Relaxed surfaces of V2W2O11 (P-1)

Miller indices refer to the conventional cell with roughly a = 5.4 Å, b = 13.4 Å, c = 5.4 Å, alpha = 95.3°, beta = 94.2°, gamma = 95.4°. A slab's termination, or an adsorbate's site, needn't be the most stable one. Unless it was free, the lattice is the bulk crystal's, which may come from another functional.

A (10-1) slab (66 O, 12 V and 12 W atoms), relaxed in r2SCAN+rVV10:
90
Lattice="7.3431 0 0 -1.8348 13.2835 0 0 0 26.6415" pbc="T T F"
O 4.593 1.149 7.224
O 0.913 1.154 7.226
O 1.224 4.819 7.285
O 4.273 4.825 7.285
V 0.917 1.118 8.783
V 4.589 1.115 8.781
W 0.957 4.738 8.945
W 4.539 4.738 8.945
O 6.421 4.873 9.001
O 2.757 8.656 9.1
O 0.903 10.407 9.13
O 4.605 10.409 9.132
O 2.754 0.71 9.156
O 6.424 0.714 9.159
O 0.927 2.887 9.208
O 4.575 2.886 9.201
O 0.905 6.785 9.237
O 4.6 6.785 9.242
O 2.754 12.442 9.227
O -0.918 12.45 9.23
O -0.915 8.659 9.54
O 2.749 4.893 9.572
W 0.969 8.532 9.704
W 4.551 8.533 9.706
V 0.917 12.082 9.672
V 4.59 12.083 9.674
O 0.917 1.092 11.287
O 4.594 1.1 11.288
O 0.606 4.835 11.257
O 4.883 4.833 11.255
O 0.922 12.013 11.251
O 4.588 12.014 11.253
O 1.196 8.555 11.409
O 4.327 8.56 11.412
V 0.923 1.133 12.865
V 4.589 1.14 12.867
W 0.858 4.765 12.96
O 2.749 4.798 12.981
W 4.617 4.772 12.957
O -0.907 8.583 13.09
O 0.957 2.879 13.185
O 4.555 2.883 13.193
O 2.754 0.766 13.26
O 6.43 0.787 13.267
O 0.872 6.635 13.322
O 4.641 6.637 13.32
O 0.958 10.389 13.449
O -0.917 12.485 13.374
O 2.759 12.506 13.381
O 4.556 10.393 13.457
O 6.42 4.689 13.551
W 0.896 8.5 13.685
O 2.764 8.474 13.66
W 4.655 8.507 13.681
V 0.924 12.132 13.775
V 4.59 12.139 13.776
O 1.186 4.712 15.23
O 4.317 4.717 15.233
O 0.925 1.258 15.389
O 4.591 1.259 15.391
O 0.63 8.439 15.386
O 4.907 8.437 15.385
O 0.919 12.172 15.353
O 4.596 12.18 15.355
W 0.962 4.739 16.936
W 4.544 4.74 16.938
V 0.923 1.189 16.967
V 4.596 1.19 16.969
O 6.428 4.613 17.102
O 2.764 8.379 17.07
O 2.759 0.83 17.415
O 6.431 0.822 17.411
O 0.913 6.487 17.4
O 4.608 6.487 17.405
O 0.938 10.386 17.44
O 4.586 10.385 17.434
O 0.908 2.863 17.509
O 4.61 2.865 17.511
O 2.756 4.616 17.541
O -0.911 12.558 17.482
O 2.759 12.562 17.486
O -0.908 8.399 17.64
W 0.974 8.534 17.696
W 4.556 8.534 17.696
V 0.924 12.157 17.86
V 4.596 12.154 17.858
O 1.24 8.447 19.356
O 4.29 8.453 19.357
O 0.92 12.123 19.418
O 4.6 12.118 19.416

A (100) slab (44 O, 8 V and 8 W atoms), relaxed in r2SCAN+rVV10 with the first 26 atoms held:
60
Lattice="5.3835 0 0 -1.2438 13.3518 0 0 0 26.5336" pbc="T T F"
V 3.408 0.841 11.117
O -0.808 11.853 11.142
O 1.866 12.235 11.204
O 3.119 2.545 11.503
W 3.368 4.424 11.567
O 3.172 6.266 11.965
O 3.077 10.001 12.305
W 2.955 8.111 12.354
O 4.398 0.324 12.666
O 1.687 0.677 12.714
V 2.853 11.704 12.741
O 1.496 4.315 12.81
O 4.165 4.183 13.267
O 4.604 8.083 13.266
O 1.89 7.952 13.724
V 0.532 0.563 13.792
O 1.699 11.59 13.819
O -1.013 11.943 13.868
O 0.308 2.266 14.229
W 0.43 4.155 14.179
O 0.213 6 14.569
W 0.017 7.843 14.967
O 0.266 9.721 15.031
O 1.519 0.031 15.329
O 4.193 0.414 15.392
V -0.023 11.426 15.416
O 1.389 4.915 7.377
O 2.086 1.366 7.602
O 0.003 8.539 7.974
O -0.446 12.626 8.565
V 0.99 1.055 8.684
O 0.288 2.876 8.803
W 0.843 4.636 8.952
O 0.345 6.382 9.412
W 0.242 8.326 9.651
O 0.709 10.263 9.747
O 4.469 0.896 9.927
O 2.36 4.531 9.933
V 0.35 11.91 10.075
O 1.841 0.732 10.176
O 4.091 8.376 10.488
O 4.878 4.454 10.719
O 1.624 8.14 11.023
O 1.762 4.126 15.511
O 3.89 7.812 15.814
O 4.678 3.89 16.045
O 1.545 11.535 16.357
V 3.036 0.356 16.458
O 1.026 7.736 16.6
O 4.3 11.371 16.606
O 2.676 2.004 16.787
W 3.143 3.941 16.883
O 3.04 5.885 17.121
W 2.542 7.63 17.581
O 3.097 9.391 17.73
V 2.395 11.212 17.85
O 2.588 12.993 17.969
O 3.382 3.727 18.559
O 1.3 10.9 18.931
O 1.996 7.351 19.157

A (1-10) slab (66 O, 12 V and 12 W atoms), relaxed in r2SCAN+rVV10 with the first 38 atoms held:
90
Lattice="5.3835 0 0 -1.621 13.8794 0 0 0 30.045" pbc="T T F"
O 3.947 10.223 11.714
O 1.25 10.326 12.152
O 0.308 4.519 12.258
V 4.097 0.335 12.392
V 0.532 2.78 12.511
O 2.7 12.474 12.646
O 1.758 6.668 12.752
O 4.445 6.77 13.19
O 0.231 0.989 13.34
O 2.943 0.644 13.431
W 2.578 10.75 13.419
O 2.795 8.897 13.77
O 4.193 3.258 14.045
O 1.519 2.881 14.134
W 2.991 7.043 14.112
O -1.157 11.075 14.271
O 1.512 11.13 14.744
O 2.742 5.284 14.776
V 1.221 1.108 14.968
V 3.031 3.563 15.077
O 1.118 7.421 15.301
O -0.111 13.266 15.269
O 3.788 7.476 15.774
O 2.733 1.79 15.911
W -0.36 11.507 15.933
O 0.058 1.413 16
O -0.164 9.654 16.275
O 1.309 4.027 16.614
W 0.053 7.801 16.626
O 4.021 3.682 16.705
O 3.569 11.78 16.855
O 0.873 11.883 17.293
O -0.069 6.077 17.399
V 3.719 1.892 17.534
V 0.155 4.337 17.653
O 3.944 0.152 17.787
O 1.381 8.225 17.893
O 4.068 8.327 18.331
O 0.758 1.486 6.479
O 2.647 9.806 6.852
O 2.07 4.595 7.703
V 0.917 1.299 8.024
O 4.634 5.295 7.998
O 2.819 7.342 8.297
W 2.891 9.154 8.396
O 1.854 12.554 8.375
O -0.754 13.503 8.451
O 2.56 1.486 8.681
W 3.113 5.458 8.746
O 5.08 2.186 9.032
O -0.896 9.715 9.071
V 0.809 13.156 9.377
O 1.644 9.746 9.509
O 3.222 3.784 9.899
V 3.656 2.2 9.957
O 1.435 5.883 10.144
O 0.226 11.863 10.336
O 4.148 6.048 10.591
O 3.386 0.272 10.662
W 0.028 9.95 10.806
O 0.209 8.162 11.102
O 1.62 2.379 11.415
W 0.323 6.23 11.439
O 4.388 2.147 11.639
O -0.136 2.525 18.406
O 2.632 2.293 18.63
W 2.307 12.321 18.606
O 2.422 10.388 18.943
W 2.602 8.601 19.239
O 0.866 4.399 19.383
O 3.867 12.503 19.454
O 2.405 6.688 19.709
O 1.195 12.667 19.901
O 1.029 0.887 20.146
V 0.596 2.472 20.088
O 0.987 8.805 20.536
V 1.822 5.394 20.668
O 4.555 2.486 21.013
O 3.526 8.836 20.974
W -0.482 13.093 21.299
O 1.692 3.185 21.364
O 3.384 5.048 21.594
W -0.26 9.397 21.649
O 0.777 5.997 21.67
O -0.189 11.209 21.748
V 3.334 3.372 22.021
O 3.381 13.256 22.047
O 2.182 0.077 22.342
O -0.016 8.745 23.193
O 3.494 3.186 23.566

A (001) slab (44 O, 8 V and 8 W atoms), relaxed in r2SCAN+rVV10 with the first 22 atoms held:
60
Lattice="5.3852 0 0 1.2584 13.3505 0 0 0 25.5292" pbc="T T F"
O 1.882 10.547 11.109
V 1.605 12.297 11.14
W 2.073 4.924 11.395
O 1.85 6.806 11.387
W 1.634 8.692 11.401
V 2.161 1.329 11.722
O 1.93 3.082 11.82
O 5.828 12.4 12.21
O 3.115 12.778 12.192
O 5.569 8.768 12.365
O 3.394 5.092 12.713
O 2.873 8.796 12.816
O 0.697 5.119 13.165
O 3.152 1.109 13.337
O 0.439 1.488 13.319
O 4.337 10.806 13.709
V 4.106 12.559 13.807
W 4.632 5.196 14.128
O 4.417 7.082 14.142
W 4.194 8.963 14.134
V 4.661 1.591 14.39
O 4.385 3.341 14.42
O 4.338 7.92 7.524
O 5.074 5.085 7.687
O 4.375 0.491 7.81
O 4.56 10.735 7.888
O 1.81 0.02 7.98
O 3.335 3.088 8.19
V 4.538 12.388 8.618
V 0.409 0.743 8.709
O 0.504 2.479 8.684
W 4.521 9.054 8.761
W 4.646 3.954 8.872
O 6.266 12.34 9.443
O 6.053 8.669 9.651
O 3.249 8.739 9.944
O 3.813 12.006 9.973
O 3.315 4.835 10.115
O 0.562 4.665 10.414
O 0.724 0.772 10.572
O 3.318 1.278 10.64
O 2.948 12.609 14.889
O 5.543 13.116 14.957
O 5.704 9.223 15.115
O 2.951 9.053 15.414
O 2.453 1.882 15.556
O 3.018 5.148 15.585
O 5.599 5.219 15.879
O 5.386 1.547 16.086
W 1.62 9.934 16.657
W 1.746 4.833 16.768
O 5.763 11.408 16.845
V 5.857 13.144 16.82
V 1.729 1.5 16.911
O 2.931 10.8 17.339
O 3.198 0.517 17.549
O 1.706 3.153 17.641
O 0.633 0.046 17.719
O 1.193 8.803 17.842
O 1.928 5.967 18.005

A (10-1) slab (110 O, 20 V and 20 W atoms), relaxed in r2SCAN+rVV10 with the first 52 atoms held:
150
Lattice="7.3431 0 0 -1.8348 13.2835 0 0 0 34.5182" pbc="T T F"
O 4.551 10.386 13.361
O 6.423 4.696 13.615
W 0.889 8.508 13.614
W 4.643 8.512 13.612
O 2.762 8.473 13.674
V 0.924 12.118 13.704
V 4.59 12.125 13.705
O 1.242 4.768 15.247
O 4.26 4.779 15.248
O 0.924 1.159 15.292
O 4.59 1.15 15.292
O 0.601 8.501 15.333
O 4.925 8.49 15.332
O 0.918 12.11 15.288
O 4.596 12.119 15.288
V 4.596 1.144 16.875
V 0.919 1.151 16.876
O 6.424 4.796 16.906
W 0.954 4.761 16.966
W 4.542 4.758 16.968
O 2.763 8.573 16.965
O 2.759 0.793 17.237
O 6.427 0.771 17.232
O 0.876 2.885 17.232
O 4.635 2.883 17.219
O 0.974 6.634 17.254
O 4.542 6.632 17.264
O 0.881 10.383 17.299
O 4.639 10.381 17.286
O -0.911 12.495 17.286
O 2.756 12.474 17.281
O 2.753 4.693 17.553
O -0.909 8.47 17.612
W 0.973 8.509 17.551
W 4.562 8.505 17.552
V 0.919 12.122 17.643
V 4.597 12.115 17.642
O 0.92 1.147 19.23
O 4.597 1.156 19.23
O 0.59 4.776 19.186
O 4.915 4.765 19.185
O 0.925 12.116 19.227
O 4.591 12.107 19.226
O 1.255 8.487 19.27
O 4.274 8.498 19.271
V 0.926 1.142 20.813
V 4.591 1.148 20.814
O 2.754 4.793 20.845
W 0.872 4.755 20.906
W 4.627 4.758 20.904
O -0.908 8.571 20.904
O 0.964 2.88 21.157
O 0.91 1.194 7.225
O 4.598 1.185 7.221
O 1.23 4.816 7.328
O 4.27 4.826 7.328
V 0.917 1.129 8.781
V 4.591 1.125 8.777
W 0.96 4.738 8.988
W 4.54 4.737 8.988
O 6.422 4.866 9.039
O 2.755 0.712 9.137
O 6.425 0.72 9.148
O 2.758 8.651 9.072
O 0.906 10.408 9.101
O 4.604 10.41 9.104
O 0.938 2.888 9.237
O 4.565 2.886 9.226
O 0.89 6.794 9.239
O 4.617 6.794 9.249
O 2.757 12.447 9.196
O -0.918 12.454 9.198
O 2.75 4.914 9.616
O -0.915 8.679 9.58
V 0.918 12.087 9.638
V 4.592 12.088 9.643
W 0.972 8.538 9.692
W 4.546 8.539 9.695
O 0.922 12.026 11.215
O 4.589 12.023 11.221
O 0.919 1.114 11.28
O 4.596 1.125 11.283
O 0.597 4.823 11.306
O 4.895 4.814 11.302
O 1.237 8.555 11.394
O 4.281 8.562 11.397
V 0.925 1.131 12.861
V 4.591 1.138 12.864
W 0.858 4.756 13.015
O 2.751 4.807 12.985
W 4.614 4.761 13.008
O -0.908 8.599 13.019
O 2.755 0.754 13.231
O 6.433 0.774 13.239
O 0.961 2.873 13.214
O 4.558 2.876 13.229
O 0.869 6.651 13.315
O 4.653 6.651 13.305
O 0.977 10.393 13.342
O -0.916 12.464 13.312
O 2.762 12.49 13.318
O 2.754 0.776 21.2
O 6.431 0.802 21.206
O 4.538 2.873 21.177
O 0.862 6.616 21.213
O 4.646 6.615 21.204
O 0.958 10.39 21.289
O 4.554 10.393 21.304
O -0.917 12.492 21.28
O 2.76 12.512 21.287
O 6.423 4.667 21.499
W 0.901 8.505 21.51
O 2.764 8.46 21.533
W 4.658 8.511 21.504
V 0.924 12.128 21.654
V 4.59 12.136 21.657
O 1.234 4.704 23.121
O 4.278 4.711 23.124
O 4.918 8.443 23.212
O 0.621 8.453 23.217
O 0.92 12.141 23.235
O 4.596 12.153 23.238
O 0.927 1.243 23.297
O 4.593 1.241 23.303
W 0.969 4.727 24.823
W 4.544 4.728 24.826
V 0.923 1.178 24.876
V 4.597 1.179 24.881
O 6.43 4.587 24.938
O 2.765 8.352 24.903
O 2.759 0.819 25.323
O 6.433 0.812 25.321
O 0.898 6.473 25.27
O 4.625 6.472 25.279
O 0.95 10.38 25.292
O 4.578 10.379 25.281
O 0.911 2.857 25.414
O 4.61 2.859 25.417
O 2.758 4.616 25.446
O -0.909 12.546 25.37
O 2.761 12.554 25.381
O -0.907 8.4 25.479
W 0.975 8.529 25.53
W 4.556 8.528 25.53
V 0.925 12.141 25.741
V 4.598 12.137 25.737
O 1.245 8.441 27.19
O 4.286 8.45 27.19
O 0.917 12.081 27.298
O 4.605 12.072 27.294
